Relaxed crystal structures

V8O (C2/m), relaxed in r2SCAN+rVV10:
{"group": "C2/m", "cell": {"a": 5.236, "b": 8.411, "c": 5.187, "beta": 103.15}, "sites": [["O", "2a", 0, 0, 0], ["V", "4i", 0.1595, 0, 0.7066], ["V", "4i", 0.3589, 0, 0.2489], ["V", "4g", 0, 0.2424, 0], ["V", "4f", 0.25, 0.25, 0.5]]}

Mn4H7 (P-43m), relaxed in r2SCAN+rVV10:
{"group": "P-43m", "cell": {"a": 4.187}, "sites": [["Mn", "4e", 0.2529, 0.2529, 0.2529], ["H", "1a", 0, 0, 0], ["H", "3c", 0, 0.5, 0.5], ["H", "3d", 0.5, 0, 0]]}

Mn4H7 (P63/mmc), relaxed in r2SCAN+rVV10:
{"group": "P6_3/mmc", "cell": {"a": 4.47, "c": 10.095}, "sites": [["Mn", "2a", 0, 0, 0], ["Mn", "2b", 0, 0, 0.25], ["Mn", "4f", "1/3", "2/3", 0.0713], ["H", "12k", 0.8328, 0.6656, 0.0954], ["H", "2c", "1/3", "2/3", 0.25]]}

Mn4H7 (P21/m), relaxed in r2SCAN+rVV10:
{"group": "P2_1/m", "cell": {"a": 4.533, "b": 10.031, "c": 4.518, "beta": 120.34}, "sites": [["Mn", "2a", 0, 0, 0], ["Mn", "2e", 0.0365, 0.25, 0.0634], ["Mn", "4f", 0.3312, 0.0687, 0.666], ["H", "4f", 0.3401, 0.088, 0.2303], ["H", "4f", 0.7759, 0.0956, 0.1035], ["H", "4f", 0.9054, 0.1008, 0.684], ["H", "2e", 0.2909, 0.25, 0.5852]]}
